Relaxed structures from a DFT study of a 5-layer stack of WS2 in AbA BcB CbC BcB AbA stacking; sites lettered from the bottom, anions in capitals

They can include metastable forms, forms that only their symmetry keeps from distorting, and reference structures, such as a clean host or a free molecule. Many lattices were held, and may come from another functional.

A free-standing sheet (10 S and 5 W atoms), relaxed in r2SCAN+rVV10:
15
Lattice="2.7482 -1.5867 0 2.7482 1.5867 0 0 0 43" pbc="T T F"
S 0 0 7.422
W 1.832 0 8.986
S 0 0 10.552
S 1.832 0 13.679
W 3.664 0 15.243
S 1.832 0 16.809
S 3.664 0 19.935
W 1.832 0 21.5
S 3.664 0 23.065
S 1.832 0 26.191
W 3.664 0 27.757
S 1.832 0 29.321
S 0 0 32.448
W 1.832 0 34.014
S 0 0 35.578

A free-standing sheet (10 S and 5 W atoms), relaxed in rev-vdW-DF2:
15
Lattice="2.7455 -1.5851 0 2.7455 1.5851 0 0 0 43" pbc="T T F"
S 0 0 7.497
W 1.83 0 9.075
S 0 0 10.655
S 1.83 0 13.706
W 3.661 0 15.285
S 1.83 0 16.865
S 3.661 0 19.92
W 1.83 0 21.5
S 3.661 0 23.08
S 1.83 0 26.135
W 3.661 0 27.715
S 1.83 0 29.294
S 0 0 32.345
W 1.83 0 33.925
S 0 0 35.503

A free-standing sheet (10 S and 5 W atoms), relaxed in optB86b-vdW:
15
Lattice="2.7439 -1.5842 0 2.7439 1.5842 0 0 0 43" pbc="T T F"
S 0 0 7.46
W 1.829 0 9.039
S 0 0 10.619
S 1.829 0 13.686
W 3.659 0 15.265
S 1.829 0 16.846
S 3.659 0 19.92
W 1.829 0 21.5
S 3.659 0 23.08
S 1.829 0 26.154
W 3.659 0 27.735
S 1.829 0 29.314
S 0 0 32.381
W 1.829 0 33.961
S 0 0 35.54

A free-standing sheet (10 S and 5 W atoms), relaxed in LDA:
15
Lattice="2.7114 -1.5654 0 2.7114 1.5654 0 0 0 43" pbc="T T F"
S 0 0 7.781
W 1.808 0 9.346
S 0 0 10.912
S 1.808 0 13.853
W 3.615 0 15.418
S 1.808 0 16.986
S 3.615 0 19.933
W 1.808 0 21.5
S 3.615 0 23.067
S 1.808 0 26.014
W 3.615 0 27.582
S 1.808 0 29.147
S 0 0 32.088
W 1.808 0 33.654
S 0 0 35.219
